Relaxed point defects in ZnHgBr4 (I-4)

Each is one defect in a periodic cell, named by the atoms that it adds and removes. Nearby atoms may have rearranged, and its site needn't be the most stable one. Unless it was free, the lattice is the bulk crystal's, which may come from another functional.

S in place of one Br atom (Br31Hg8SZn8, charge +1), relaxed in r2SCAN+rVV10:
48
Lattice="-11.4809 0 0 0 -11.4809 0 -5.7404 -5.7404 11.1253" pbc="T T T"
Zn -5.733 -0.027 0.009
Zn -5.708 -5.705 0.052
Zn -0.262 -5.834 0.397
S -10.023 -9.551 0.797
Br -4.187 -10.211 1.345
Br -4.173 -4.345 1.301
Br -7.347 -1.258 1.321
Br -7.257 -6.982 1.384
Br -10.007 -4.579 1.442
Br -1.384 -1.003 1.357
Br -1.795 -7.139 1.572
Hg -11.424 -8.786 2.736
Hg -11.489 -2.775 2.742
Hg -5.751 -8.665 2.772
Hg -5.785 -2.823 2.796
Br -9.877 -12.783 4.244
Br -4.139 -12.769 4.225
Br -7.361 -10.195 4.217
Br -7.291 -4.452 4.227
Br -13.05 -4.393 4.181
Br -13.027 -10.145 4.321
Br -9.975 -7.135 4.283
Br -4.301 -7.002 4.288
Zn -2.877 -8.477 5.484
Zn -8.594 -2.905 5.535
Zn -2.922 -2.909 5.491
Zn -8.625 -8.65 5.562
Br -7.032 -13.086 6.843
Br -10.187 -4.213 6.79
Br -12.714 -13.269 6.902
Br -4.305 -9.901 6.877
Br -7.054 -7.427 6.925
Br -12.771 -7.306 6.874
Br -4.432 -4.139 6.903
Br -10.171 -9.921 6.964
Hg -13.695 -11.123 7.802
Hg -8.729 -5.873 8.239
Hg -8.627 -11.572 8.31
Hg -14.311 -5.717 8.303
Br -7.283 -15.624 9.672
Br -6.717 -10.263 9.688
Br -12.725 -15.68 9.8
Br -10.226 -13.018 9.832
Br -15.937 -7.152 9.848
Br -12.907 -9.907 9.94
Br -10.181 -7.351 9.86
Br -15.966 -13.614 10.479
Zn -5.738 -16.926 10.958

S in place of one Br atom (Br31Hg8SZn8, atomic moments summing to 0.7 μB), relaxed in r2SCAN+rVV10:
48
Lattice="-11.4809 0 0 0 -11.4809 0 -5.7404 -5.7404 11.1253" pbc="T T T"
Zn -5.728 -5.759 0.008
Zn -11.325 -0.043 0.05
Zn -5.9 -11.453 0.088
Br -4.297 -10.167 1.334
Br -4.14 -4.47 1.309
Br -9.927 -4.396 1.31
Br -1.542 -1.275 1.278
S -9.766 -10.468 1.373
Br -7.313 -6.974 1.365
Br -1.454 -7.007 1.411
Br -7.285 -1.445 1.406
Hg -11.186 -8.76 2.305
Hg -5.785 -8.556 2.849
Hg -11.528 -2.874 2.761
Hg -5.639 -2.952 2.882
Br -12.932 -10.079 4.081
Br -4.095 -12.777 4.239
Br -10 -7.108 4.173
Br -9.954 -12.789 4.254
Br -7.325 -10.145 4.3
Br -4.169 -7.009 4.256
Br -13.035 -4.411 4.29
Br -7.327 -4.443 4.282
Zn -14.217 -8.594 5.399
Zn -8.708 -8.575 5.539
Zn -14.297 -14.311 5.595
Zn -8.628 -14.345 5.56
Br -4.328 -9.857 6.759
Br -12.745 -7.271 6.824
Br -7.085 -13.044 6.887
Br -10.231 -9.903 6.885
Br -7.131 -7.335 6.906
Br -10.157 -4.156 6.916
Br -4.442 -4.091 6.87
Br -12.757 -13.075 6.961
Hg -14.451 -5.849 8.182
Hg -8.698 -11.492 8.321
Hg -14.327 -11.399 8.295
Hg -8.564 -5.686 8.418
Br -15.955 -7.385 9.73
Br -10.192 -13.086 9.846
Br -15.926 -12.947 9.79
Br -12.744 -9.924 9.824
Br -7.116 -9.932 9.799
Br -10.314 -7.154 9.786
Br -6.913 -15.69 9.865
Br -13.191 -15.732 10.033
Zn -5.755 -11.416 11.119

S in place of one Br atom (Br63Hg16SZn16, charge -1), relaxed in r2SCAN+rVV10:
96
Lattice="0 -11.4809 -11.1253 -11.4809 0 -11.1253 11.4809 0 -11.1253" pbc="T T T"
Br -1.541 -10.095 -29.206
Br 1.279 -9.889 -26.501
Br -4.415 -9.844 -26.51
Br -1.319 -7.31 -26.491
Hg -2.91 -11.463 -25.097
Hg 2.847 -11.453 -25.092
Br -6.971 -9.933 -23.653
Br -1.327 -9.952 -23.561
Br 4.409 -9.939 -23.554
Br 1.292 -7.263 -23.563
Br -4.456 -7.275 -23.544
Br -1.354 -4.2 -23.542
Zn -5.751 -11.464 -22.256
Zn -0.01 -5.72 -22.238
Zn 5.728 -5.734 -22.25
Zn -11.291 -11.395 -22.122
S -9.719 -10.316 -21.034
Br -1.575 -1.274 -21.019
Br -4.212 -10.175 -20.913
Br 1.536 -10.195 -20.93
Br 7.284 -10.208 -20.93
Br -7.325 -7.019 -20.918
Br -1.563 -7.035 -20.921
Br 4.187 -7.035 -20.919
Br 1.524 -4.454 -20.874
Br -4.204 -4.438 -20.912
Hg -11.162 -8.883 -19.855
Hg -5.805 -8.629 -19.462
Hg -0.003 -8.605 -19.467
Hg 5.769 -8.606 -19.474
Hg -0.041 -2.758 -19.529
Hg -5.752 -2.865 -19.443
Br -1.574 -10.155 -17.988
Br 4.169 -10.149 -18.006
Br -10.058 -7.085 -18.007
Br -4.181 -7.076 -18.014
Br 1.575 -7.068 -17.987
Br -7.344 -4.419 -18.004
Br -1.527 -4.391 -18.006
Br 4.194 -4.414 -17.997
Br -4.154 -1.316 -17.999
Br 1.578 -1.321 -17.99
Br -7.328 -10.152 -17.941
Br 7.235 -7.033 -17.937
Zn 8.668 -8.615 -16.776
Zn -2.893 -8.612 -16.671
Zn 2.874 -8.621 -16.659
Zn -8.692 -8.542 -16.75
Zn -2.851 -2.872 -16.697
Zn 2.851 -2.891 -16.695
Zn 8.571 -2.841 -16.685
Br -7.084 -7.351 -15.357
Br -1.325 -7.322 -15.354
Br 4.395 -7.275 -15.351
Br -10.181 -4.157 -15.377
Br -4.41 -4.153 -15.355
Br 1.299 -4.165 -15.352
Br -7.077 -1.544 -15.373
Br -4.418 -9.927 -15.349
Br 1.339 -9.907 -15.332
Br 7.026 -4.142 -15.349
Br -1.314 -1.595 -15.334
Br 4.401 -1.611 -15.342
Hg 2.791 -5.766 -13.859
Hg 8.59 -5.755 -13.949
Hg -8.61 -5.73 -13.946
Hg -2.859 -5.73 -13.884
Hg -2.814 -11.428 -13.82
Hg -8.656 -0.043 -13.797
Br -10.277 -1.608 -12.505
Br 6.999 -1.538 -12.472
Br -1.275 -9.916 -12.369
Br -4.447 -7.286 -12.435
Br 1.293 -7.337 -12.372
Br -7.057 -4.181 -12.426
Br -1.266 -4.221 -12.412
Br 4.421 -4.201 -12.446
Br -4.413 -1.541 -12.414
Br 1.316 -1.539 -12.439
Zn 5.717 -5.731 -11.106
Zn -0.018 -0.015 -11.132
Zn 5.719 -0.006 -11.128
Zn -0.039 -5.81 -11.041
Br -4.176 -4.484 -9.788
Br 1.56 -4.421 -9.843
Br -7.318 -1.254 -9.803
Br -1.561 -1.294 -9.783
Br 4.173 -1.298 -9.79
Br -1.508 -7.024 -9.631
Hg -5.76 -2.867 -8.42
Hg -0.001 -2.909 -8.355
Br -1.615 -4.401 -6.87
Br -4.226 -1.317 -6.883
Br 1.54 -1.319 -6.879
Zn 2.86 -2.845 -5.554
Br -1.359 -1.565 -4.234
